Relaxed structures from a DFT study of the etch step *RuO + *Cl → RuOCl(g) (the Ru is an adatom, and takes Cl from the terrace) on Ru(0001) with 6.0 Cl per nm² on its terrace

They can include metastable forms and reference structures, such as a clean host or a free molecule. Learned potentials proposed many of the starting structures, and made any amorphous part.

A slab (Cl6ORu65), relaxed in r2SCAN+rVV10 with the first 32 atoms held:
72
Lattice="10.788 0 0 -5.394 9.3427 0 0 0 22.5" pbc="T T F"
Ru 0 1.557 6
Ru 2.697 1.557 6
Ru 5.394 1.557 6
Ru 8.091 1.557 6
Ru -1.348 3.893 6
Ru 1.349 3.893 6
Ru 4.046 3.893 6
Ru 6.743 3.893 6
Ru -2.697 6.229 6
Ru 0 6.229 6
Ru 2.697 6.229 6
Ru 5.394 6.229 6
Ru -4.045 8.564 6
Ru -1.348 8.564 6
Ru 1.349 8.564 6
Ru 4.046 8.564 6
Ru 1.349 0.779 8.126
Ru 4.045 0.779 8.126
Ru 6.743 0.779 8.126
Ru 9.44 0.779 8.126
Ru 0 3.114 8.126
Ru 2.697 3.114 8.126
Ru 5.394 3.114 8.126
Ru 8.091 3.114 8.126
Ru -1.348 5.45 8.126
Ru 1.349 5.45 8.126
Ru 4.046 5.45 8.126
Ru 6.743 5.45 8.126
Ru -2.697 7.786 8.126
Ru 0 7.786 8.126
Ru 2.697 7.786 8.126
Ru 5.394 7.786 8.126
Ru 5.387 1.558 10.238
Ru 8.091 1.567 10.242
Ru 1.34 3.903 10.24
Ru 4.045 3.902 10.238
Ru 6.737 3.898 10.247
Ru 0.004 6.239 10.235
Ru 5.382 6.242 10.238
Ru 1.356 8.569 10.249
Ru 2.685 1.544 10.259
Ru 0.005 1.568 10.256
Ru -1.356 3.895 10.252
Ru -2.7 6.237 10.253
Ru 2.695 6.23 10.284
Ru -4.047 8.568 10.269
Ru -1.358 8.567 10.257
Ru 4.044 8.554 10.262
Ru 1.325 0.781 12.345
Ru 4.075 0.808 12.293
Ru 6.752 0.786 12.28
Ru 9.413 0.791 12.275
Ru 0.015 3.135 12.296
Ru 2.669 3.132 12.286
Ru 5.369 3.09 12.299
Ru 8.073 3.149 12.295
Ru 1.303 5.424 12.331
Ru 4.134 5.397 12.327
Ru 6.732 5.4 12.309
Ru -1.309 5.47 12.292
Ru -2.691 7.793 12.332
Ru -0.017 7.782 12.288
Ru 5.399 7.763 12.311
Ru 2.696 7.871 12.402
Ru 2.743 6.052 14.13
Cl 8.148 0.158 14.261
Cl 4.762 1.868 14.345
Cl 1.228 2.532 14.279
Cl 7.556 4.32 14.342
Cl -1.057 7.001 14.293
Cl -4.233 8.426 14.297
O 2.726 5.973 15.804

A slab (Cl6ORu65), relaxed in r2SCAN+rVV10 with the first 32 atoms held:
72
Lattice="10.788 0 0 -5.394 9.3427 0 0 0 22.5" pbc="T T F"
Ru 0 1.557 6
Ru 2.697 1.557 6
Ru 5.394 1.557 6
Ru 8.091 1.557 6
Ru -1.348 3.893 6
Ru 1.349 3.893 6
Ru 4.046 3.893 6
Ru 6.743 3.893 6
Ru -2.697 6.229 6
Ru 0 6.229 6
Ru 2.697 6.229 6
Ru 5.394 6.229 6
Ru -4.045 8.564 6
Ru -1.348 8.564 6
Ru 1.349 8.564 6
Ru 4.046 8.564 6
Ru 1.349 0.779 8.126
Ru 4.045 0.779 8.126
Ru 6.743 0.779 8.126
Ru 9.44 0.779 8.126
Ru 0 3.114 8.126
Ru 2.697 3.114 8.126
Ru 5.394 3.114 8.126
Ru 8.091 3.114 8.126
Ru -1.348 5.45 8.126
Ru 1.349 5.45 8.126
Ru 4.046 5.45 8.126
Ru 6.743 5.45 8.126
Ru -2.697 7.786 8.126
Ru 0 7.786 8.126
Ru 2.697 7.786 8.126
Ru 5.394 7.786 8.126
Ru -0.001 1.559 10.249
Ru 5.378 1.55 10.23
Ru 6.739 3.902 10.235
Ru -2.695 6.229 10.233
Ru 2.686 6.226 10.233
Ru 5.383 6.214 10.249
Ru -4.044 8.566 10.249
Ru 1.348 8.572 10.248
Ru 4.048 8.563 10.249
Ru 2.694 1.586 10.282
Ru 8.084 1.557 10.253
Ru -1.352 3.897 10.251
Ru 1.355 3.889 10.261
Ru 4.038 3.887 10.288
Ru -0.002 6.221 10.253
Ru -1.362 8.567 10.25
Ru 1.328 0.742 12.297
Ru 4.058 0.761 12.298
Ru 6.746 0.804 12.321
Ru 9.422 0.785 12.293
Ru 0.017 3.132 12.288
Ru 5.468 3.075 12.302
Ru 8.088 3.096 12.29
Ru 6.751 5.446 12.318
Ru -1.371 5.457 12.29
Ru 1.358 5.491 12.305
Ru 4.052 5.54 12.334
Ru -2.707 7.744 12.284
Ru 2.691 7.75 12.294
Ru -0.025 7.822 12.275
Ru 5.384 7.796 12.292
Ru 2.614 3.101 12.459
Ru 4.334 3.942 14.136
Cl -2.634 6.166 14.25
Cl 8.145 1.69 14.272
Cl -4.975 8.989 14.325
Cl -0.405 9.179 14.317
Cl 1.141 3.041 14.401
Cl 2.018 6.674 14.356
O 4.563 4.007 15.795

A slab (Cl6ORu65), relaxed in r2SCAN+rVV10 with the first 32 atoms held:
72
Lattice="10.788 0 0 -5.394 9.3427 0 0 0 22.5" pbc="T T F"
Ru 0 1.557 6
Ru 2.697 1.557 6
Ru 5.394 1.557 6
Ru 8.091 1.557 6
Ru -1.348 3.893 6
Ru 1.349 3.893 6
Ru 4.046 3.893 6
Ru 6.743 3.893 6
Ru -2.697 6.229 6
Ru 0 6.229 6
Ru 2.697 6.229 6
Ru 5.394 6.229 6
Ru -4.045 8.564 6
Ru -1.348 8.564 6
Ru 1.349 8.564 6
Ru 4.046 8.564 6
Ru 1.349 0.779 8.126
Ru 4.045 0.779 8.126
Ru 6.743 0.779 8.126
Ru 9.44 0.779 8.126
Ru 0 3.114 8.126
Ru 2.697 3.114 8.126
Ru 5.394 3.114 8.126
Ru 8.091 3.114 8.126
Ru -1.348 5.45 8.126
Ru 1.349 5.45 8.126
Ru 4.046 5.45 8.126
Ru 6.743 5.45 8.126
Ru -2.697 7.786 8.126
Ru 0 7.786 8.126
Ru 2.697 7.786 8.126
Ru 5.394 7.786 8.126
Ru 5.386 1.558 10.239
Ru 8.091 1.567 10.242
Ru 1.34 3.903 10.24
Ru 4.045 3.902 10.238
Ru 6.736 3.898 10.247
Ru 0.004 6.239 10.236
Ru 5.382 6.242 10.238
Ru 1.356 8.569 10.249
Ru 2.685 1.544 10.259
Ru 0.005 1.568 10.256
Ru -1.356 3.895 10.252
Ru -2.699 6.236 10.253
Ru 2.695 6.23 10.283
Ru -4.047 8.568 10.268
Ru -1.357 8.567 10.256
Ru 4.045 8.554 10.262
Ru 1.325 0.781 12.345
Ru 4.075 0.807 12.293
Ru 6.752 0.786 12.28
Ru 9.413 0.791 12.276
Ru 0.015 3.135 12.296
Ru 2.67 3.131 12.285
Ru 5.369 3.091 12.3
Ru 8.073 3.149 12.295
Ru 1.304 5.424 12.331
Ru 4.133 5.397 12.327
Ru 6.732 5.401 12.31
Ru -1.309 5.472 12.294
Ru -2.693 7.793 12.328
Ru -0.017 7.782 12.289
Ru 5.4 7.762 12.311
Ru 2.696 7.871 12.402
Ru 2.742 6.052 14.131
Cl 8.149 0.158 14.261
Cl 4.764 1.863 14.345
Cl 1.232 2.53 14.278
Cl 7.551 4.318 14.342
Cl -1.042 6.986 14.297
Cl -4.224 8.421 14.296
O 2.731 5.972 15.805

A slab (Cl5Ru64), relaxed in r2SCAN+rVV10 with the first 32 atoms held:
69
Lattice="10.788 0 0 -5.394 9.3427 0 0 0 22.5" pbc="T T F"
Ru 0 1.557 6
Ru 2.697 1.557 6
Ru 5.394 1.557 6
Ru 8.091 1.557 6
Ru -1.348 3.893 6
Ru 1.349 3.893 6
Ru 4.046 3.893 6
Ru 6.743 3.893 6
Ru -2.697 6.229 6
Ru 0 6.229 6
Ru 2.697 6.229 6
Ru 5.394 6.229 6
Ru -4.045 8.564 6
Ru -1.348 8.564 6
Ru 1.349 8.564 6
Ru 4.046 8.564 6
Ru 1.349 0.779 8.126
Ru 4.045 0.779 8.126
Ru 6.743 0.779 8.126
Ru 9.44 0.779 8.126
Ru 0 3.114 8.126
Ru 2.697 3.114 8.126
Ru 5.394 3.114 8.126
Ru 8.091 3.114 8.126
Ru -1.348 5.45 8.126
Ru 1.349 5.45 8.126
Ru 4.046 5.45 8.126
Ru 6.743 5.45 8.126
Ru -2.697 7.786 8.126
Ru 0 7.786 8.126
Ru 2.697 7.786 8.126
Ru 5.394 7.786 8.126
Ru 0 1.56 10.246
Ru 5.389 1.561 10.246
Ru 0.005 6.233 10.247
Ru 2.697 1.549 10.251
Ru 8.093 1.555 10.259
Ru -1.353 3.894 10.256
Ru 1.348 3.904 10.254
Ru 4.052 3.91 10.26
Ru 6.732 3.892 10.254
Ru -2.698 6.235 10.256
Ru 2.703 6.217 10.256
Ru 5.381 6.235 10.257
Ru -4.046 8.556 10.255
Ru -1.359 8.566 10.259
Ru 1.34 8.571 10.254
Ru 4.058 8.567 10.251
Ru 1.348 0.782 12.31
Ru 4.053 0.773 12.308
Ru 6.734 0.793 12.317
Ru 9.435 0.756 12.297
Ru 0.018 3.097 12.289
Ru 2.67 3.129 12.288
Ru 5.369 3.107 12.311
Ru 8.088 3.14 12.292
Ru -1.362 5.456 12.299
Ru 1.344 5.482 12.311
Ru 4.059 5.467 12.294
Ru 6.734 5.455 12.313
Ru -2.72 7.809 12.289
Ru -0.015 7.751 12.306
Ru 2.742 7.797 12.287
Ru 5.419 7.767 12.292
Cl 1.322 2.346 14.233
Cl 8.025 4.613 14.248
Cl 5.144 1.691 14.29
Cl 0.51 6.513 14.345
Cl 2.95 9.255 14.278

A slab (Cl6ORu65), relaxed in r2SCAN+rVV10 with the first 32 atoms held:
72
Lattice="10.788 0 0 -5.394 9.3427 0 0 0 22.5" pbc="T T F"
Ru 0 1.557 6
Ru 2.697 1.557 6
Ru 5.394 1.557 6
Ru 8.091 1.557 6
Ru -1.348 3.893 6
Ru 1.349 3.893 6
Ru 4.046 3.893 6
Ru 6.743 3.893 6
Ru -2.697 6.229 6
Ru 0 6.229 6
Ru 2.697 6.229 6
Ru 5.394 6.229 6
Ru -4.045 8.564 6
Ru -1.348 8.564 6
Ru 1.349 8.564 6
Ru 4.046 8.564 6
Ru 1.349 0.779 8.126
Ru 4.045 0.779 8.126
Ru 6.743 0.779 8.126
Ru 9.44 0.779 8.126
Ru 0 3.114 8.126
Ru 2.697 3.114 8.126
Ru 5.394 3.114 8.126
Ru 8.091 3.114 8.126
Ru -1.348 5.45 8.126
Ru 1.349 5.45 8.126
Ru 4.046 5.45 8.126
Ru 6.743 5.45 8.126
Ru -2.697 7.786 8.126
Ru 0 7.786 8.126
Ru 2.697 7.786 8.126
Ru 5.394 7.786 8.126
Ru -1.358 3.884 10.235
Ru 1.35 3.889 10.236
Ru 6.735 3.888 10.236
Ru -2.7 6.224 10.24
Ru -0.001 6.229 10.229
Ru -4.038 8.565 10.243
Ru 1.341 8.568 10.243
Ru 0.011 1.562 10.254
Ru 2.703 1.564 10.263
Ru 5.384 1.566 10.264
Ru 8.071 1.564 10.258
Ru 4.043 3.895 10.275
Ru 2.716 6.22 10.265
Ru 5.378 6.215 10.262
Ru -1.353 8.576 10.27
Ru 4.042 8.553 10.251
Ru 1.328 0.765 12.31
Ru 6.751 0.753 12.321
Ru 9.45 0.773 12.261
Ru 2.542 3.038 12.339
Ru 5.54 3.037 12.343
Ru 0.001 3.107 12.312
Ru 8.079 3.105 12.315
Ru -1.324 5.45 12.265
Ru 1.322 5.466 12.278
Ru 6.767 5.471 12.287
Ru -2.714 7.738 12.293
Ru -0.005 7.748 12.278
Ru 2.68 7.805 12.294
Ru 5.385 7.794 12.279
Ru 4.039 0.78 12.365
Ru 4.04 5.512 12.412
Ru 4.036 3.404 14.112
Cl -1.389 3.096 14.339
O 4.017 5.235 14.33
Cl 0.145 6.266 14.255
Cl -3.327 6.517 14.338
Cl 2.17 9.073 14.337
Cl -5.231 9.309 14.255
Cl 4.021 1.146 14.811

A slab (Cl6ORu65), relaxed in r2SCAN+rVV10 with the first 32 atoms held:
72
Lattice="10.788 0 0 -5.394 9.3427 0 0 0 22.5" pbc="T T F"
Ru 0 1.557 6
Ru 2.697 1.557 6
Ru 5.394 1.557 6
Ru 8.091 1.557 6
Ru -1.348 3.893 6
Ru 1.349 3.893 6
Ru 4.046 3.893 6
Ru 6.743 3.893 6
Ru -2.697 6.229 6
Ru 0 6.229 6
Ru 2.697 6.229 6
Ru 5.394 6.229 6
Ru -4.045 8.564 6
Ru -1.348 8.564 6
Ru 1.349 8.564 6
Ru 4.046 8.564 6
Ru 1.349 0.779 8.126
Ru 4.045 0.779 8.126
Ru 6.743 0.779 8.126
Ru 9.44 0.779 8.126
Ru 0 3.114 8.126
Ru 2.697 3.114 8.126
Ru 5.394 3.114 8.126
Ru 8.091 3.114 8.126
Ru -1.348 5.45 8.126
Ru 1.349 5.45 8.126
Ru 4.046 5.45 8.126
Ru 6.743 5.45 8.126
Ru -2.697 7.786 8.126
Ru 0 7.786 8.126
Ru 2.697 7.786 8.126
Ru 5.394 7.786 8.126
Ru -1.345 3.891 10.242
Ru 6.742 3.893 10.237
Ru -2.699 6.226 10.232
Ru -0.006 6.224 10.214
Ru 5.395 6.233 10.237
Ru -4.047 8.569 10.247
Ru -1.363 8.58 10.244
Ru 8.086 1.547 10.252
Ru 0.01 1.557 10.251
Ru 2.691 1.561 10.275
Ru 5.393 1.552 10.252
Ru 1.356 3.89 10.259
Ru 4.038 3.888 10.276
Ru 2.692 6.23 10.301
Ru 4.034 8.549 10.27
Ru 1.375 8.561 10.274
Ru 1.346 0.735 12.31
Ru 4.075 0.793 12.3
Ru 6.706 0.78 12.312
Ru 9.411 0.789 12.284
Ru -0.036 3.119 12.305
Ru 5.426 3.123 12.29
Ru 8.109 3.108 12.276
Ru 1.2 5.382 12.322
Ru 6.733 5.439 12.264
Ru -1.329 5.467 12.283
Ru -2.684 7.756 12.276
Ru -0.026 7.773 12.255
Ru 5.429 7.816 12.302
Ru 2.674 3.108 12.363
Ru 4.171 5.401 12.357
Ru 2.693 7.852 12.421
Ru 2.532 5.78 14.128
Cl -1.401 2.428 14.242
Cl 5.712 4.647 14.289
Cl -1.403 6.897 14.254
O 2.555 7.614 14.339
Cl 5.399 0.804 14.352
Cl -4.702 8.922 14.354
Cl 2.532 3.494 14.793

A slab (Cl6ORu65), relaxed in r2SCAN+rVV10 with the first 32 atoms held:
72
Lattice="10.788 0 0 -5.394 9.3427 0 0 0 22.5" pbc="T T F"
Ru 0 1.557 6
Ru 2.697 1.557 6
Ru 5.394 1.557 6
Ru 8.091 1.557 6
Ru -1.348 3.893 6
Ru 1.349 3.893 6
Ru 4.046 3.893 6
Ru 6.743 3.893 6
Ru -2.697 6.229 6
Ru 0 6.229 6
Ru 2.697 6.229 6
Ru 5.394 6.229 6
Ru -4.045 8.564 6
Ru -1.348 8.564 6
Ru 1.349 8.564 6
Ru 4.046 8.564 6
Ru 1.349 0.779 8.126
Ru 4.045 0.779 8.126
Ru 6.743 0.779 8.126
Ru 9.44 0.779 8.126
Ru 0 3.114 8.126
Ru 2.697 3.114 8.126
Ru 5.394 3.114 8.126
Ru 8.091 3.114 8.126
Ru -1.348 5.45 8.126
Ru 1.349 5.45 8.126
Ru 4.046 5.45 8.126
Ru 6.743 5.45 8.126
Ru -2.697 7.786 8.126
Ru 0 7.786 8.126
Ru 2.697 7.786 8.126
Ru 5.394 7.786 8.126
Ru -0.007 1.555 10.235
Ru 8.082 1.556 10.243
Ru -1.353 3.891 10.233
Ru 1.345 3.898 10.239
Ru 6.745 3.888 10.214
Ru -2.685 6.245 10.246
Ru -0.002 6.232 10.247
Ru 2.7 1.553 10.277
Ru 5.382 1.554 10.258
Ru 4.043 3.894 10.299
Ru 2.705 6.214 10.27
Ru 5.365 6.225 10.274
Ru -4.048 8.559 10.252
Ru -1.348 8.568 10.275
Ru 1.333 8.564 10.251
Ru 4.046 8.555 10.252
Ru 1.309 0.787 12.287
Ru 6.771 0.784 12.305
Ru 9.414 0.771 12.277
Ru 5.535 3.049 12.32
Ru 0.003 3.102 12.263
Ru 8.067 3.132 12.283
Ru -1.363 5.418 12.28
Ru 6.763 5.439 12.255
Ru 1.309 5.48 12.304
Ru -0.005 7.742 12.307
Ru -2.733 7.803 12.302
Ru 2.718 7.795 12.283
Ru 5.425 7.786 12.312
Ru 4.062 0.771 12.365
Ru 2.565 3.064 12.36
Ru 4.046 5.517 12.42
Ru 4.205 3.443 14.132
Cl 8.14 0.086 14.241
Cl 1.033 2.298 14.284
Cl -2.623 4.546 14.26
O 4.181 5.277 14.339
Cl 0.643 6.585 14.355
Cl -4.06 7.763 14.352
Cl 4.213 1.155 14.793
